Relaxed crystal structures

LiPt (Pm-3m), relaxed in PBE:
{"group": "Pm-3m", "cell": {"a": 2.952}, "sites": [["Li", "1a", 0, 0, 0], ["Pt", "1b", 0.5, 0.5, 0.5]]}
